Relaxed surfaces of Ti5N4Au (P63/mmc)

Miller indices refer to the conventional cell with roughly a = 3.0 Å, c = 28.2 Å. A slab's termination, or an adsorbate's site, needn't be the most stable one. Unless it was free, the lattice is the bulk crystal's, which may come from another functional.

A (10-16) slab (10 Au, 40 N and 50 Ti atoms), relaxed in r2SCAN:
100
Lattice="3.0042 0 0 0 32.2187 0 0 0 26.4924" pbc="T T F"
N 0 22.544 7.522
Ti 1.502 18.267 8.042
N 0 27.659 8.227
N 1.502 11.807 8.312
Ti 0 13.14 8.282
Au 1.502 15.553 8.306
Ti 0 20.818 8.317
Ti 1.502 23.229 8.499
N 1.502 8.85 8.668
Ti 0 10.337 8.673
N 1.502 5.959 8.877
Ti 0 7.405 8.942
N 1.502 2.996 9.041
Au 1.502 31.552 8.979
Ti 0 4.515 9.145
Ti 0 25.91 9.088
Ti 1.502 28.337 9.141
N 0 18.831 9.198
Ti 0 1.676 9.263
N 1.502 21.435 9.616
N 0 23.986 9.965
Ti 0 17.016 10.245
N 1.502 26.577 10.335
Ti 1.502 11.938 10.477
Ti 1.502 19.494 10.574
N 0 10.546 10.69
Au 0 14.282 10.738
Ti 1.502 9.082 10.839
N 0 7.575 10.929
Ti 0 22.137 10.917
Ti 1.502 6.079 11.051
Au 0 29.947 11.071
Ti 1.502 3.109 11.236
N 0 4.615 11.154
N 0 1.594 11.296
Ti 1.502 24.646 11.327
Ti 1.502 0.161 11.476
N 1.502 17.604 11.524
Ti 0 27.152 11.645
N 0 20.209 11.928
N 1.502 22.756 12.285
Ti 1.502 15.817 12.559
N 0 25.37 12.637
Ti 0 10.646 12.742
Ti 0 18.274 12.872
N 1.502 9.261 12.963
Ti 0 7.755 13.076
Au 1.502 13.016 13.081
Ti 0 4.764 13.246
N 1.502 6.256 13.153
Ti 1.502 20.873 13.246
N 1.502 3.272 13.339
Ti 0 1.773 13.417
Au 1.502 28.731 13.411
N 1.502 0.267 13.529
Ti 0 23.472 13.62
Ti 0 31.101 13.751
N 0 16.377 13.855
Ti 1.502 25.93 13.934
N 1.502 18.991 14.207
N 0 21.538 14.564
Ti 0 14.595 14.847
Ti 1.502 9.367 15.016
N 1.502 24.143 14.968
N 0 7.934 15.196
Ti 1.502 17.1 15.166
N 0 4.913 15.338
Ti 1.502 6.419 15.256
Ti 1.502 3.449 15.441
Au 0 11.799 15.421
N 0 1.953 15.563
Ti 0 19.61 15.576
Ti 1.502 0.446 15.653
Au 0 27.465 15.754
N 0 31.201 15.802
Ti 1.502 22.252 15.919
Ti 1.502 29.809 16.016
N 1.502 15.169 16.158
Ti 0 24.731 16.248
N 0 17.761 16.527
N 1.502 20.312 16.876
Ti 0 7.852 17.229
Ti 0 5.013 17.347
N 0 22.915 17.294
Ti 1.502 13.41 17.352
Ti 0 15.837 17.404
Ti 0 2.123 17.55
N 1.502 6.532 17.451
Au 1.502 10.195 17.513
N 1.502 3.569 17.616
N 1.502 0.678 17.824
Ti 0 31.41 17.819
Ti 1.502 18.517 17.993
Ti 0 20.929 18.175
Au 1.502 26.194 18.186
Ti 0 28.607 18.21
N 1.502 29.94 18.181
N 0 14.087 18.265
Ti 1.502 23.48 18.45
N 0 19.203 18.971

A (10-13) slab (10 Au, 40 N and 50 Ti atoms), relaxed in r2SCAN with the first 66 atoms held:
100
Lattice="3.0042 0 0 1.5021 29.2451 0 0 0 31.6756" pbc="T T F"
Ti 1.502 8.675 11.947
N 1.502 15.047 11.912
Ti 1.502 28.365 12
Ti 3.004 25.773 12.182
Ti 3.004 13.626 12.418
Ti 1.502 23.182 12.365
N 3.004 7.254 12.453
Ti 3.004 20.696 12.576
N 1.502 12.2 12.923
Ti 1.502 5.958 12.994
N 1.502 0.077 13.165
Au 3.004 3.55 13.227
N 1.502 26.707 13.341
Ti 3.004 10.803 13.436
N 3.004 24.146 13.531
Au 3.004 18.057 13.645
N 1.502 21.53 13.707
N 1.502 9.407 13.949
Ti 1.502 15.649 13.878
Ti 3.004 0.911 14.296
N 3.004 14.353 14.419
Ti 3.004 7.981 14.454
Ti 3.004 27.67 14.508
Ti 1.502 25.079 14.69
Ti 1.502 12.932 14.926
Ti 3.004 22.488 14.872
N 1.502 6.56 14.961
Ti 1.502 20.002 15.084
N 3.004 11.505 15.43
Ti 3.004 5.264 15.502
Au 1.502 2.856 15.735
N 1.502 28.628 15.673
N 3.004 26.012 15.848
Ti 1.502 10.109 15.944
N 1.502 23.451 16.039
Au 1.502 17.363 16.152
N 3.004 20.835 16.214
Ti 3.004 14.955 16.386
N 3.004 8.713 16.457
Ti 1.502 0.216 16.803
N 1.502 13.658 16.926
Ti 1.502 7.286 16.962
Ti 1.502 26.976 17.015
Ti 3.004 24.385 17.197
Ti 3.004 12.238 17.433
Ti 1.502 21.793 17.379
N 3.004 5.866 17.468
Ti 3.004 19.308 17.591
N 1.502 10.811 17.938
Ti 1.502 4.569 18.009
Au 3.004 2.161 18.242
N 3.004 27.934 18.18
N 1.502 25.318 18.356
Ti 3.004 9.415 18.451
N 3.004 22.757 18.546
Au 3.004 16.668 18.66
N 1.502 20.141 18.722
Ti 1.502 14.26 18.893
N 1.502 8.018 18.964
Ti 1.502 28.767 19.311
N 3.004 12.964 19.434
Ti 3.004 6.592 19.469
Ti 3.004 26.281 19.522
Ti 1.502 23.69 19.705
Ti 1.502 11.543 19.94
N 1.502 5.171 19.975
Ti 3.004 22.115 7.63
Ti 1.502 24.626 7.61
Au 3.004 19.475 8.523
N 3.004 25.602 8.524
N 1.502 22.921 8.687
Ti 1.502 17.023 9.011
N 3.004 15.709 9.328
Ti 1.502 26.447 9.83
Ti 3.004 23.855 9.875
Ti 1.502 14.344 10.023
Ti 1.502 21.369 10.038
N 3.004 12.864 10.401
N 3.004 27.521 10.795
Ti 1.502 11.506 11.043
N 1.502 24.85 11.039
Au 1.502 18.761 11.13
N 3.004 22.197 11.197
N 3.004 10.059 11.346
Ti 3.004 16.358 11.385
Ti 3.004 3.863 20.507
N 3.004 10.161 20.54
Au 1.502 1.472 20.742
N 1.502 27.232 20.664
Ti 1.502 8.715 20.843
N 3.004 24.538 20.884
N 3.004 7.359 21.487
Ti 3.004 28.092 21.82
Ti 1.502 5.885 21.861
Ti 1.502 25.625 21.904
N 3.004 4.526 22.563
Ti 1.502 3.216 22.883
N 3.004 26.432 23.21
Au 3.004 0.792 23.298
Ti 1.502 27.4 24.049

A (0001) slab (2 Au, 8 N and 10 Ti atoms), relaxed in r2SCAN with the first 13 atoms held:
20
Lattice="3.0042 0 0 -1.5021 2.6017 0 0 0 40.626" pbc="T T F"
Ti 0 1.734 11.947
N 1.502 0.867 13.187
Ti 0 0 14.396
N 0 1.734 15.605
Ti 1.502 0.867 16.845
N 0 0 18.079
Ti 0 1.734 19.184
Au 1.502 0.867 21.442
Ti 0 1.734 23.701
N 0 0 24.805
Ti 1.502 0.867 26.04
N 0 1.734 27.28
Ti 0 0 28.488
Au 0 1.734 7.456
Ti 1.502 0.867 9.61
N 0 0 10.709
N 1.502 0.867 29.693
Ti 0 1.734 30.937
N 0 0 32.179
Ti 1.502 0.867 33.254

A (0001) slab (4 Au, 16 N and 20 Ti atoms), relaxed in r2SCAN:
40
Lattice="3.0042 0 0 0 5.2035 0 0 0 42.8843" pbc="T T F"
Au 1.502 4.323 7.588
Ti 1.502 0.889 9.606
Ti 0 3.432 9.625
N 0 0.005 10.688
N 1.502 2.601 10.732
Ti 1.502 4.337 11.944
Ti 0 1.738 11.954
N 1.502 0.866 13.192
N 0 3.471 13.187
Ti 0 0.003 14.396
Ti 1.502 2.601 14.404
N 0 1.737 15.608
N 1.502 4.337 15.607
Ti 1.502 0.87 16.846
Ti 0 3.47 16.851
N 0 0.001 18.082
N 1.502 2.604 18.083
Ti 0 1.737 19.185
Ti 1.502 4.339 19.187
Au 1.502 0.868 21.444
Au 0 3.469 21.441
Ti 0 1.737 23.698
Ti 1.502 4.338 23.699
N 0 0.002 24.802
N 1.502 2.603 24.802
Ti 1.502 0.868 26.034
Ti 0 3.472 26.038
N 0 1.736 27.277
N 1.502 4.339 27.277
Ti 0 0 28.48
Ti 1.502 2.605 28.489
N 1.502 0.87 29.697
N 0 3.468 29.693
Ti 0 1.735 30.941
Ti 1.502 4.34 30.93
N 1.502 2.607 32.196
N 0 5.203 32.152
Ti 1.502 0.83 33.259
Ti 0 3.491 33.279
Au 0 1.722 35.296

A (10-16) slab (10 Au, 40 N and 50 Ti atoms), relaxed in r2SCAN:
100
Lattice="3.0042 0 0 0 32.2187 0 0 0 25.6672" pbc="T T F"
N 1.502 0.389 7.413
Ti 1.502 25.769 7.631
N 0 3.126 7.803
N 1.502 19.378 7.934
Ti 0 20.709 7.915
Au 1.502 23.09 7.938
Ti 0 28.266 8.004
Ti 0 1.221 8.279
N 1.502 16.428 8.275
Ti 0 17.912 8.288
Ti 1.502 30.938 8.279
Au 1.502 6.94 8.545
N 1.502 13.54 8.467
Ti 0 14.984 8.541
N 1.502 10.582 8.619
Ti 0 12.098 8.73
Ti 1.502 3.699 8.77
Ti 0 9.265 8.837
N 0 26.366 8.813
N 1.502 28.938 9.189
N 0 31.526 9.536
N 1.502 1.944 9.862
Ti 0 24.567 9.856
Ti 1.502 19.506 10.101
Ti 1.502 27.044 10.179
N 0 18.113 10.303
Ti 1.502 16.649 10.447
Au 0 21.844 10.391
N 0 15.144 10.529
Ti 0 29.615 10.495
Au 0 5.318 10.645
Ti 1.502 13.649 10.644
N 0 12.187 10.741
Ti 1.502 10.684 10.816
Ti 1.502 0.009 10.88
N 0 9.17 10.869
Ti 1.502 7.737 11.051
Ti 0 2.481 11.156
N 1.502 25.144 11.153
N 0 27.745 11.539
N 1.502 30.318 11.848
N 0 0.711 12.184
Ti 1.502 23.357 12.214
Ti 0 18.204 12.353
Ti 0 25.82 12.495
N 1.502 16.818 12.568
N 1.502 13.817 12.747
Ti 0 15.315 12.675
Au 1.502 20.574 12.737
Ti 0 12.328 12.834
Ti 1.502 28.437 12.834
Au 1.502 4.081 12.931
N 1.502 10.838 12.92
Ti 0 9.34 12.992
N 1.502 7.837 13.099
Ti 0 31.053 13.172
Ti 0 6.451 13.314
Ti 1.502 1.298 13.453
N 0 23.944 13.483
N 1.502 26.556 13.82
N 0 29.128 14.129
Ti 0 22.174 14.511
N 1.502 31.73 14.514
Ti 1.502 16.918 14.616
N 0 15.486 14.798
Ti 1.502 24.646 14.787
N 0 12.468 14.926
Ti 1.502 13.971 14.851
Ti 1.502 11.006 15.024
Au 0 19.337 15.022
N 0 9.511 15.138
Ti 1.502 8.006 15.22
Ti 0 27.259 15.172
Au 0 2.811 15.276
N 0 6.543 15.364
Ti 1.502 29.83 15.488
Ti 1.502 5.149 15.566
Ti 0 0.088 15.811
N 1.502 22.711 15.805
N 0 25.348 16.131
N 1.502 27.936 16.478
Ti 0 15.39 16.83
Ti 0 12.557 16.937
Ti 1.502 20.956 16.897
N 0 30.508 16.854
N 1.502 14.073 17.048
Ti 0 9.671 17.126
Au 1.502 17.715 17.122
N 1.502 11.115 17.2
Ti 0 6.743 17.379
N 1.502 8.227 17.392
Ti 0 23.434 17.388
Ti 1.502 25.936 17.388
Au 1.502 1.566 17.729
N 1.502 5.277 17.734
Ti 0 28.608 17.663
Ti 0 3.947 17.753
N 0 21.529 17.864
Ti 1.502 31.104 18.036
N 1.502 24.266 18.255

A (10-17) slab (10 Au, 40 N and 50 Ti atoms), relaxed in r2SCAN with the first 37 atoms held:
100
Lattice="3.0042 0 0 1.5021 33.5565 0 0 0 25.212" pbc="T T F"
N 3.004 0.269 10.933
Ti 3.004 29.32 11.12
N 1.502 24.815 11.306
Ti 1.502 31.848 11.72
Ti 3.004 17.74 11.897
N 3.004 27.364 11.921
Au 1.502 3.565 12.03
N 1.502 16.341 12.026
N 1.502 13.322 12.14
Ti 3.004 14.834 12.085
Ti 3.004 11.836 12.212
Ti 1.502 22.946 12.163
Ti 1.502 0.726 12.261
Ti 3.004 8.838 12.34
N 1.502 10.35 12.285
N 1.502 7.331 12.399
Au 1.502 20.108 12.395
Ti 3.004 5.932 12.528
N 1.502 29.865 12.504
Ti 3.004 25.381 12.704
N 3.004 32.414 13.119
Ti 1.502 27.908 13.305
N 3.004 23.403 13.492
Ti 3.004 30.436 13.906
Ti 1.502 16.328 14.083
N 1.502 25.952 14.106
Au 3.004 2.153 14.216
N 3.004 14.929 14.211
N 3.004 11.91 14.325
Ti 1.502 13.422 14.27
Ti 3.004 21.534 14.349
Ti 1.502 10.424 14.398
Ti 1.502 32.871 14.447
Ti 1.502 7.426 14.525
N 3.004 8.938 14.47
N 3.004 5.919 14.584
Au 3.004 18.696 14.58
Ti 3.004 1.017 7.523
N 1.502 19.179 7.578
Ti 3.004 20.524 7.665
N 3.004 30.063 7.731
Au 1.502 6.601 7.751
N 1.502 16.158 7.756
Ti 3.004 17.669 7.835
Ti 1.502 3.504 7.927
N 1.502 13.225 7.864
Au 1.502 22.985 7.947
Ti 1.502 25.748 7.896
N 1.502 10.244 7.964
Ti 3.004 14.679 7.973
Ti 3.004 8.916 8.143
Ti 3.004 11.765 8.1
N 1.502 32.767 8.215
Ti 3.004 28.308 8.409
N 1.502 1.66 8.747
Ti 1.502 30.824 8.673
N 3.004 26.215 9.093
Ti 3.004 33.255 9.549
Ti 1.502 19.173 9.734
N 1.502 28.769 9.749
Au 3.004 4.961 9.799
Ti 1.502 16.281 9.919
N 3.004 17.757 9.85
Ti 1.502 13.247 10.04
N 3.004 14.76 9.954
Ti 3.004 24.318 9.989
Ti 3.004 2.157 10.091
N 3.004 11.782 10.115
N 3.004 8.761 10.186
Ti 1.502 10.269 10.167
Au 3.004 21.523 10.215
Ti 1.502 7.338 10.321
N 3.004 31.277 10.304
Ti 1.502 26.765 10.508
Ti 1.502 4.51 14.691
N 3.004 28.463 14.712
Ti 1.502 24.009 14.9
N 1.502 30.983 15.326
Ti 3.004 26.532 15.483
N 1.502 21.979 15.708
Ti 3.004 11.93 16.334
Ti 3.004 14.779 16.269
N 3.004 24.57 16.297
Ti 1.502 28.977 16.298
Au 1.502 0.699 16.449
Ti 3.004 9.014 16.465
N 1.502 13.447 16.459
Ti 3.004 6.018 16.594
N 1.502 10.468 16.571
Au 1.502 17.093 16.627
Ti 3.004 31.435 16.576
N 1.502 7.532 16.678
Ti 1.502 20.116 16.729
Ti 3.004 3.164 16.764
N 1.502 4.51 16.849
N 1.502 26.976 16.789
Ti 3.004 22.526 17.038
N 3.004 29.716 17.298
Ti 1.502 25.174 17.476
N 3.004 20.713 17.704

A (10-18) slab (10 Au, 40 N and 50 Ti atoms), relaxed in r2SCAN with the first 40 atoms held:
100
Lattice="3.0042 0 0 0 35.0368 0 0 0 25.1645" pbc="T T F"
Au 0 1.546 10.933
Ti 0 24.824 10.874
N 1.502 29.312 10.953
Ti 0 33.736 10.987
N 0 5.282 11.536
N 0 22.801 11.536
Ti 1.502 3.878 11.577
Ti 1.502 6.79 11.571
N 0 8.303 11.61
Ti 1.502 9.79 11.631
Ti 1.502 27.309 11.631
N 0 11.278 11.651
Ti 1.502 12.791 11.69
N 0 14.299 11.726
Ti 1.502 15.703 11.684
N 0 31.817 11.726
Au 0 18.034 12.328
Ti 0 20.882 12.275
N 1.502 25.306 12.308
Ti 0 29.794 12.388
Au 1.502 0.001 13.026
Ti 1.502 23.278 12.967
N 0 27.766 13.046
Ti 1.502 32.191 13.08
N 1.502 3.737 13.629
N 1.502 21.255 13.629
Ti 0 2.333 13.67
Ti 0 5.245 13.664
N 1.502 6.757 13.703
Ti 0 8.245 13.724
N 1.502 9.732 13.744
Ti 0 25.763 13.724
Ti 0 11.245 13.783
N 1.502 12.753 13.818
Ti 0 14.157 13.777
N 1.502 30.271 13.818
Au 1.502 16.489 14.421
Ti 1.502 19.336 14.368
N 0 23.761 14.401
Ti 1.502 28.248 14.481
N 0 8.462 7.305
N 0 11.456 7.374
Ti 1.502 7.147 7.458
Ti 1.502 9.989 7.523
N 0 14.392 7.452
N 0 17.418 7.467
Ti 1.502 12.903 7.576
Ti 1.502 15.894 7.628
Ti 1.502 18.754 7.634
Ti 1.502 30.265 7.642
N 0 34.751 7.683
Au 0 21.197 8.058
Ti 0 23.964 8.183
N 1.502 28.4 8.207
Ti 0 32.908 8.243
Ti 1.502 0.262 8.686
Ti 1.502 26.485 8.844
N 0 30.823 8.837
Au 1.502 3.209 8.97
Ti 0 5.456 9.44
N 1.502 6.878 9.448
N 1.502 24.364 9.403
Ti 0 8.377 9.505
N 1.502 9.881 9.538
Ti 0 28.824 9.531
Ti 0 11.341 9.55
N 1.502 12.854 9.558
Ti 0 14.377 9.621
N 1.502 15.854 9.643
Ti 0 17.272 9.62
N 1.502 33.37 9.601
Au 1.502 19.6 10.227
Ti 1.502 22.407 10.173
N 0 26.832 10.215
Ti 1.502 31.288 10.279
Ti 0 21.78 15.034
N 1.502 26.225 15.121
Ti 0 30.682 15.137
Au 0 33.549 15.182
Ti 1.502 0.899 15.679
Ti 1.502 3.742 15.651
Ti 1.502 6.719 15.699
Ti 1.502 9.638 15.749
N 0 19.706 15.725
N 0 2.219 15.83
N 0 5.231 15.826
N 0 8.163 15.894
Ti 1.502 12.489 15.863
N 0 28.723 15.909
N 0 11.145 15.97
Ti 1.502 24.108 16.08
Au 0 14.79 16.364
N 1.502 22.163 16.399
Ti 0 26.598 16.498
Ti 0 17.818 16.729
Ti 1.502 20.232 16.946
N 0 24.805 17.064
Ti 1.502 29.072 17.142
Au 1.502 31.8 17.09
N 1.502 18.41 17.714

A (10-18) slab (10 Au, 40 N and 50 Ti atoms), relaxed in r2SCAN:
100
Lattice="3.0042 0 0 0 35.0368 0 0 0 24.5857" pbc="T T F"
Au 1.502 32.282 7.359
Ti 1.502 28.967 7.531
Ti 1.502 20.018 7.563
N 0 24.478 7.552
N 1.502 0.858 7.895
Ti 0 34.557 7.947
N 1.502 3.821 8.109
N 1.502 18.15 8.135
Ti 0 22.682 8.145
Ti 0 2.353 8.192
N 1.502 27.243 8.216
N 1.502 6.723 8.27
N 1.502 9.716 8.295
Ti 0 5.251 8.36
Ti 0 11.039 8.448
Ti 0 8.202 8.464
Ti 1.502 25.115 8.587
Au 1.502 13.475 8.764
Ti 1.502 16.296 8.793
N 0 20.584 8.765
Au 0 30.44 9.32
Ti 0 18.611 9.501
N 1.502 23.095 9.474
Ti 0 27.507 9.509
Ti 1.502 32.781 9.965
N 0 34.213 9.955
Ti 1.502 0.686 10.091
N 0 16.598 10.106
Ti 1.502 21.081 10.148
N 0 2.191 10.198
N 0 25.61 10.192
Ti 1.502 3.657 10.282
N 0 5.161 10.35
Ti 1.502 6.671 10.452
N 0 8.144 10.489
Ti 1.502 9.555 10.457
Ti 0 14.677 10.852
N 1.502 19.101 10.917
Ti 0 23.627 10.936
Au 0 11.877 11.024
Au 1.502 28.868 11.441
Ti 1.502 17.065 11.54
N 0 21.583 11.601
Ti 1.502 25.98 11.571
Ti 0 31.187 12.049
N 1.502 32.598 12.007
Ti 0 34.108 12.094
N 1.502 0.572 12.197
N 1.502 15.072 12.215
Ti 0 2.062 12.293
Ti 0 19.581 12.293
N 1.502 3.553 12.388
N 1.502 24.09 12.37
Ti 0 5.054 12.492
Ti 0 7.975 12.536
N 1.502 6.563 12.579
Ti 1.502 13.182 13.015
N 0 17.578 12.984
Ti 1.502 22.097 13.045
Au 1.502 10.294 13.144
Ti 0 15.535 13.65
Au 0 27.285 13.562
N 1.502 20.061 13.669
Ti 0 24.485 13.733
Ti 1.502 29.607 14.129
N 0 31.018 14.097
Ti 1.502 32.491 14.134
N 0 34.001 14.236
Ti 1.502 0.468 14.304
N 0 1.934 14.387
N 0 13.552 14.394
Ti 1.502 18.081 14.438
Ti 1.502 3.439 14.495
N 0 22.564 14.48
N 0 4.949 14.631
Ti 1.502 6.381 14.62
Ti 0 11.655 15.077
N 1.502 16.067 15.111
Ti 0 20.551 15.085
Au 0 8.722 15.266
N 0 18.578 15.821
Ti 1.502 22.866 15.793
Au 1.502 25.687 15.821
Ti 1.502 14.047 15.999
Ti 0 28.123 16.138
Ti 0 30.96 16.122
Ti 0 33.91 16.226
N 1.502 29.445 16.291
N 1.502 32.438 16.316
Ti 0 1.772 16.393
N 1.502 11.919 16.369
Ti 0 16.48 16.441
N 1.502 0.304 16.476
N 1.502 21.012 16.451
Ti 0 4.604 16.639
N 1.502 3.267 16.69
N 0 14.684 17.034
Ti 1.502 19.144 17.023
Ti 1.502 10.194 17.055
Au 1.502 6.88 17.227

A (10-17) slab (10 Au, 40 N and 50 Ti atoms), relaxed in r2SCAN with the first 39 atoms held:
100
Lattice="3.0042 0 0 1.5021 33.5565 0 0 0 26.233" pbc="T T F"
N 1.502 16.343 11.106
Ti 1.502 23.375 11.52
Ti 3.004 9.268 11.697
N 3.004 18.892 11.72
N 1.502 7.869 11.826
Au 3.004 28.649 11.83
N 1.502 4.85 11.94
Ti 3.004 6.362 11.884
Ti 3.004 3.364 12.012
Ti 1.502 14.473 11.963
Ti 3.004 0.366 12.14
N 1.502 1.878 12.085
Ti 3.004 25.811 12.061
Au 1.502 11.635 12.194
N 3.004 32.415 12.199
N 1.502 21.393 12.304
Ti 1.502 31.016 12.327
Ti 3.004 16.909 12.504
N 3.004 23.941 12.918
Ti 1.502 19.436 13.105
N 3.004 14.931 13.291
Ti 3.004 21.963 13.705
Ti 1.502 7.856 13.882
N 1.502 17.48 13.906
N 3.004 6.457 14.011
Au 1.502 27.237 14.015
N 3.004 3.438 14.125
Ti 1.502 4.95 14.07
Ti 3.004 13.061 14.148
Ti 1.502 1.952 14.197
Ti 1.502 24.399 14.246
N 3.004 0.466 14.27
Ti 3.004 32.51 14.325
Au 3.004 10.223 14.38
N 1.502 31.003 14.384
N 3.004 19.981 14.489
Ti 3.004 29.604 14.513
Ti 1.502 15.497 14.689
N 1.502 22.529 15.104
N 3.004 21.611 7.543
Ti 1.502 17.306 7.709
Au 1.502 14.584 7.939
Ti 3.004 19.82 8.172
Ti 1.502 22.206 8.581
N 3.004 26.642 8.709
N 3.004 17.753 8.901
Ti 3.004 24.824 9.407
N 3.004 9.246 9.532
N 1.502 20.318 9.527
Ti 1.502 10.572 9.6
N 3.004 6.242 9.726
Ti 1.502 27.239 9.674
N 3.004 3.314 9.841
Ti 1.502 7.738 9.807
Ti 3.004 15.84 9.803
Au 1.502 30.252 9.782
N 3.004 0.339 9.95
Ti 1.502 4.766 9.945
Au 3.004 12.976 9.948
Ti 1.502 1.853 10.077
N 3.004 22.828 10.107
Ti 3.004 32.564 10.141
Ti 1.502 18.297 10.314
N 1.502 25.369 10.71
Ti 3.004 20.899 10.89
Ti 3.004 17.973 15.318
N 1.502 13.505 15.5
Ti 1.502 20.577 15.899
Ti 3.004 6.414 16.114
N 3.004 16.05 16.106
Ti 3.004 3.497 16.23
N 1.502 4.995 16.194
Au 3.004 25.82 16.207
N 1.502 1.994 16.292
Ti 3.004 0.535 16.37
Au 1.502 8.685 16.444
Ti 3.004 23.025 16.434
Ti 1.502 31.059 16.489
N 3.004 32.582 16.457
Ti 1.502 11.636 16.551
N 3.004 29.584 16.559
N 1.502 18.563 16.681
Ti 1.502 28.171 16.672
Ti 3.004 14.057 16.799
N 3.004 21.127 17.324
N 3.004 12.246 17.508
Ti 1.502 16.68 17.633
Ti 3.004 19.07 18.032
Ti 1.502 4.852 18.197
Ti 1.502 2.012 18.31
N 3.004 3.551 18.43
Ti 3.004 32.66 18.438
Ti 1.502 21.612 18.518
Au 1.502 24.37 18.47
N 3.004 0.558 18.55
Ti 3.004 29.673 18.573
N 3.004 17.279 18.668
Ti 3.004 26.822 18.749
N 1.502 31.182 18.654
N 1.502 28.166 18.831
